Relaxed structures from a DFT study of AlBr adsorbed on Mo(110)

They can include metastable forms and reference structures, such as a clean host or a free molecule. Learned potentials proposed many of the starting structures, and made any amorphous part.

A slab (AlBrMo64), relaxed in rev-vdW-DF2 with the first 32 atoms held:
66
Lattice="10.9074 0 0 -3.6358 10.2836 0 0 0 25" pbc="T T F"
Mo 0 0 6
Mo 2.727 0 6
Mo 5.454 0 6
Mo 8.181 0 6
Mo -0.909 2.571 6
Mo 1.818 2.571 6
Mo 4.545 2.571 6
Mo 7.272 2.571 6
Mo -1.818 5.142 6
Mo 0.909 5.142 6
Mo 3.636 5.142 6
Mo 6.363 5.142 6
Mo -2.727 7.713 6
Mo 0 7.713 6
Mo 2.727 7.713 6
Mo 5.454 7.713 6
Mo 0.909 1.285 8.226
Mo 3.636 1.285 8.226
Mo 6.363 1.285 8.226
Mo 9.089 1.285 8.226
Mo 0 3.856 8.226
Mo 2.727 3.856 8.226
Mo 5.454 3.856 8.226
Mo 8.181 3.856 8.226
Mo -0.909 6.427 8.226
Mo 1.818 6.427 8.226
Mo 4.545 6.427 8.226
Mo 7.272 6.427 8.226
Mo -1.818 8.998 8.226
Mo 0.909 8.998 8.226
Mo 3.636 8.998 8.226
Mo 6.363 8.998 8.226
Mo 0.926 5.157 10.436
Mo 4.536 10.263 10.436
Mo 2.715 0.009 10.477
Mo 5.45 0.005 10.47
Mo 1.823 2.57 10.463
Mo 4.547 2.573 10.461
Mo 7.272 2.568 10.466
Mo 9.993 2.575 10.457
Mo -1.815 5.143 10.466
Mo 3.643 5.14 10.463
Mo 6.374 5.134 10.476
Mo -0.006 7.715 10.47
Mo 2.729 7.711 10.462
Mo 5.458 7.707 10.463
Mo 8.18 7.711 10.461
Mo -3.632 10.28 10.463
Mo 9.053 1.22 12.56
Mo 3.619 1.289 12.607
Mo 6.35 1.284 12.608
Mo 2.757 3.846 12.609
Mo 0.051 3.913 12.56
Mo 5.437 3.854 12.602
Mo -0.911 6.441 12.608
Mo 1.816 6.431 12.593
Mo 4.537 6.434 12.605
Mo 7.269 6.445 12.602
Mo -1.826 9.014 12.607
Mo 0.926 8.987 12.609
Mo 3.633 9 12.593
Mo 6.383 8.974 12.609
Mo 0.902 1.291 12.684
Mo 8.175 3.861 12.699
Al 9.921 2.626 14.574
Br 8.04 3.957 15.467

A slab (AlBrMo64), relaxed in rev-vdW-DF2 with the first 32 atoms held:
66
Lattice="10.9074 0 0 -3.6358 10.2836 0 0 0 25" pbc="T T F"
Mo 0 0 6
Mo 2.727 0 6
Mo 5.454 0 6
Mo 8.181 0 6
Mo -0.909 2.571 6
Mo 1.818 2.571 6
Mo 4.545 2.571 6
Mo 7.272 2.571 6
Mo -1.818 5.142 6
Mo 0.909 5.142 6
Mo 3.636 5.142 6
Mo 6.363 5.142 6
Mo -2.727 7.713 6
Mo 0 7.713 6
Mo 2.727 7.713 6
Mo 5.454 7.713 6
Mo 0.909 1.285 8.226
Mo 3.636 1.285 8.226
Mo 6.363 1.285 8.226
Mo 9.089 1.285 8.226
Mo 0 3.856 8.226
Mo 2.727 3.856 8.226
Mo 5.454 3.856 8.226
Mo 8.181 3.856 8.226
Mo -0.909 6.427 8.226
Mo 1.818 6.427 8.226
Mo 4.545 6.427 8.226
Mo 7.272 6.427 8.226
Mo -1.818 8.998 8.226
Mo 0.909 8.998 8.226
Mo 3.636 8.998 8.226
Mo 6.363 8.998 8.226
Mo 7.281 2.584 10.442
Mo -0.009 7.699 10.443
Mo 0 0 10.463
Mo 2.719 0.001 10.462
Mo 5.454 0 10.454
Mo -0.905 2.57 10.467
Mo 1.824 2.567 10.475
Mo 4.541 2.577 10.462
Mo -1.818 5.141 10.462
Mo 0.911 5.138 10.466
Mo 3.635 5.142 10.462
Mo 6.36 5.145 10.467
Mo 2.73 7.706 10.462
Mo 5.448 7.717 10.475
Mo 8.177 7.713 10.467
Mo 4.552 10.282 10.462
Mo 0.915 1.286 12.606
Mo 6.386 1.318 12.585
Mo 9.104 1.268 12.612
Mo -0.012 3.865 12.608
Mo 2.728 3.852 12.606
Mo 5.432 3.864 12.612
Mo 8.176 3.851 12.595
Mo -0.905 6.433 12.595
Mo 1.839 6.42 12.613
Mo 4.543 6.433 12.606
Mo 7.283 6.419 12.608
Mo -1.832 9.014 12.613
Mo 0.884 8.964 12.585
Mo 6.357 8.997 12.607
Mo 3.654 1.271 12.659
Mo 3.618 9.011 12.659
Al 5.454 -0.001 14.658
Br 5.455 -0.001 16.929

A slab (AlBrMo64), relaxed in rev-vdW-DF2 with the first 32 atoms held:
66
Lattice="10.9074 0 0 -3.6358 10.2836 0 0 0 25" pbc="T T F"
Mo 0 0 6
Mo 2.727 0 6
Mo 5.454 0 6
Mo 8.181 0 6
Mo -0.909 2.571 6
Mo 1.818 2.571 6
Mo 4.545 2.571 6
Mo 7.272 2.571 6
Mo -1.818 5.142 6
Mo 0.909 5.142 6
Mo 3.636 5.142 6
Mo 6.363 5.142 6
Mo -2.727 7.713 6
Mo 0 7.713 6
Mo 2.727 7.713 6
Mo 5.454 7.713 6
Mo 0.909 1.285 8.226
Mo 3.636 1.285 8.226
Mo 6.363 1.285 8.226
Mo 9.089 1.285 8.226
Mo 0 3.856 8.226
Mo 2.727 3.856 8.226
Mo 5.454 3.856 8.226
Mo 8.181 3.856 8.226
Mo -0.909 6.427 8.226
Mo 1.818 6.427 8.226
Mo 4.545 6.427 8.226
Mo 7.272 6.427 8.226
Mo -1.818 8.998 8.226
Mo 0.909 8.998 8.226
Mo 3.636 8.998 8.226
Mo 6.363 8.998 8.226
Mo 1.822 2.564 10.446
Mo 0 7.712 10.447
Mo 5.471 7.718 10.45
Mo 7.259 10.272 10.45
Mo 5.441 0.006 10.459
Mo 8.172 0.001 10.468
Mo 4.542 2.574 10.468
Mo 7.269 2.572 10.451
Mo 9.989 2.574 10.459
Mo -1.805 5.137 10.465
Mo 0.919 5.138 10.48
Mo 6.367 5.144 10.463
Mo 3.637 5.151 10.472
Mo -2.721 7.708 10.463
Mo 2.73 7.713 10.481
Mo -0.91 10.272 10.453
Mo 0.868 1.228 12.568
Mo 6.36 1.286 12.614
Mo 9.054 1.301 12.609
Mo 5.537 3.807 12.604
Mo 8.192 3.858 12.607
Mo -0.903 6.411 12.61
Mo 4.611 6.401 12.624
Mo 7.248 6.43 12.614
Mo 1.723 6.512 12.64
Mo -1.789 8.975 12.602
Mo 0.905 9.016 12.607
Mo 3.638 9.015 12.585
Mo 6.365 8.996 12.586
Mo 3.63 1.306 12.656
Mo 0 3.824 12.651
Mo 2.773 3.895 12.665
Al 1.821 2.401 14.589
Br 3.119 5.728 14.718
